Relaxed crystal structures

SbSiTe3 (R-3), relaxed in PBEsol:
{"group": "R-3", "cell": {"a": 7.169, "c": 21.053}, "sites": [["Sb", "6c", 0, 0, 0.1662], ["Si", "6c", 0, 0, 0.4453], ["Te", "18f", -0.0016, 0.3337, 0.5928]]}
